Relaxed structures: I4/mmm NbGa3(112) on P63/mmc Ru(10-11)

2 cells of NbGa3(112) on 4 of Ru(10-11), with [1-10] along [1-210]; the film is strained by +1.0% and −4.6% in the plane and +1.5% along its normal. The learned potential PET-MAD placed the film on the substrate, for up to three pairs of terminations. DFT then relaxed up to 6 Å on each side of the interface, with the rest of the substrate held and the rest of the film rigid, and the same atoms of each slab alone.

The interface (36 Ga, 12 Nb and 48 Ru atoms), relaxed in r2SCAN+rVV10:
96
Lattice="-5.3983 0 0 0 -9.7305 0 0 0 38.4" pbc="T T F"
Ru -2.7 -5.038 7.063
Ru -0.001 -5.038 7.063
Ru -4.05 -0.173 7.063
Ru -1.351 -0.173 7.063
Ru -4.049 -7.259 7.347
Ru -1.35 -7.259 7.347
Ru -2.699 -2.393 7.347
Ru 0 -2.393 7.347
Ru -2.701 -8.813 9.019
Ru -0.002 -8.813 9.019
Ru -4.051 -3.947 9.019
Ru -1.352 -3.947 9.019
Ru -2.7 -6.187 9.323
Ru 0 -6.187 9.323
Ru -4.049 -1.321 9.323
Ru -1.35 -1.321 9.323
Ru -4.049 -7.674 11.072
Ru -1.35 -7.674 11.072
Ru -2.7 -2.808 11.072
Ru -0.001 -2.808 11.072
Ru -4.049 -5.054 11.409
Ru -1.35 -5.054 11.409
Ru -2.7 -0.189 11.409
Ru 0 -0.189 11.409
Ru -5.396 -6.538 13.1
Ru -2.704 -6.548 13.114
Ru -4.045 -1.683 13.114
Ru -1.353 -1.672 13.1
Ru -4.058 -8.793 13.446
Ru -1.358 -8.776 13.435
Ru -5.391 -3.91 13.435
Ru -2.691 -3.928 13.446
Ru -4.033 -5.401 15.144
Ru -1.33 -5.37 15.142
Ru -2.716 -0.535 15.144
Ru -0.021 -0.505 15.142
Ru -2.694 -7.657 15.537
Ru -5.397 -7.635 15.515
Ru -4.055 -2.791 15.537
Ru -1.352 -2.77 15.515
Ru -4.106 -9.168 17.183
Ru -1.358 -9.178 17.206
Ru -5.391 -4.313 17.206
Ru -2.643 -4.303 17.183
Ru -1.352 -6.572 17.484
Ru -4.054 -6.536 17.523
Ru -5.396 -1.707 17.484
Ru -2.695 -1.67 17.523
Ga -3.014 -8.052 19.207
Ga -3.736 -3.187 19.206
Nb -0.35 -7.985 19.503
Ga -2.326 -5.502 19.532
Nb -1.002 -3.12 19.502
Ga -4.423 -0.636 19.532
Ga -5.008 -5.446 19.572
Ga -1.74 -0.581 19.573
Ga -0.624 -9.255 21.83
Nb -3.331 -9.221 21.805
Ga -4.701 -6.811 21.83
Ga -2.024 -6.814 21.834
Nb -3.418 -4.356 21.804
Ga -0.726 -4.39 21.83
Ga -4.724 -1.949 21.834
Ga -2.047 -1.946 21.83
Ga -4.72 -8.126 24.149
Ga -3.377 -5.692 24.124
Nb -0.673 -5.694 24.137
Ga -2.027 -3.261 24.148
Ga -3.37 -0.827 24.124
Nb -0.675 -0.829 24.137
Ga -2.008 -8.122 24.151
Ga -4.738 -3.256 24.151
Ga -4.711 -9.443 26.448
Ga -2.033 -9.444 26.448
Nb -3.373 -7.01 26.449
Ga -0.673 -7.016 26.445
Ga -4.711 -4.578 26.448
Ga -2.033 -4.578 26.448
Ga -0.673 -2.15 26.445
Nb -3.373 -2.145 26.449
Ga -3.371 -8.274 28.745
Ga -3.371 -3.409 28.745
Nb -0.675 -8.356 28.756
Ga -4.752 -5.908 28.779
Ga -1.992 -5.908 28.776
Nb -0.675 -3.491 28.756
Ga -4.752 -1.043 28.779
Ga -1.992 -1.043 28.776
Nb -3.37 -9.665 30.924
Nb -3.37 -4.8 30.924
Ga -4.666 -7.261 31.094
Ga -2.077 -7.254 31.094
Ga -4.666 -2.396 31.094
Ga -2.077 -2.389 31.094
Ga -0.672 -9.677 31.393
Ga -0.672 -4.812 31.393

The strained slab of I4/mmm NbGa3(112) alone (36 Ga and 12 Nb atoms), relaxed in r2SCAN+rVV10:
48
Lattice="-5.3983 0 0 0 -9.7305 0 0 0 25.6" pbc="T T F"
Ga -3.371 -7.984 6.702
Ga -3.371 -3.119 6.702
Ga -4.769 -5.514 7.004
Ga -1.974 -5.514 7.004
Ga -4.769 -0.649 7.004
Ga -1.974 -0.649 7.004
Nb -0.672 -7.972 7.128
Nb -0.672 -3.106 7.128
Ga -0.673 -9.367 9.319
Nb -3.372 -9.272 9.311
Ga -4.702 -6.862 9.31
Ga -2.042 -6.863 9.31
Ga -0.673 -4.501 9.319
Nb -3.372 -4.407 9.311
Ga -4.702 -1.997 9.31
Ga -2.042 -1.997 9.31
Ga -4.729 -8.164 11.632
Ga -2.014 -8.164 11.632
Ga -3.372 -5.74 11.611
Ga -4.729 -3.298 11.632
Ga -2.014 -3.298 11.633
Ga -3.372 -0.875 11.611
Nb -0.673 -5.73 11.667
Nb -0.673 -0.865 11.667
Ga -4.71 -9.484 13.948
Ga -2.031 -9.484 13.948
Nb -3.372 -7.051 13.949
Ga -0.672 -7.056 13.945
Ga -4.71 -4.619 13.948
Ga -2.031 -4.619 13.948
Nb -3.372 -2.185 13.949
Ga -0.672 -2.191 13.945
Ga -3.37 -8.314 16.245
Ga -3.37 -3.449 16.245
Nb -0.674 -8.397 16.256
Ga -4.751 -5.948 16.279
Ga -1.99 -5.949 16.276
Nb -0.674 -3.531 16.256
Ga -4.751 -1.083 16.279
Ga -1.99 -1.083 16.276
Nb -3.369 -9.705 18.424
Nb -3.369 -4.84 18.424
Ga -4.665 -7.302 18.594
Ga -2.076 -7.294 18.594
Ga -4.665 -2.436 18.594
Ga -2.076 -2.429 18.594
Ga -0.671 -9.717 18.893
Ga -0.671 -4.852 18.893
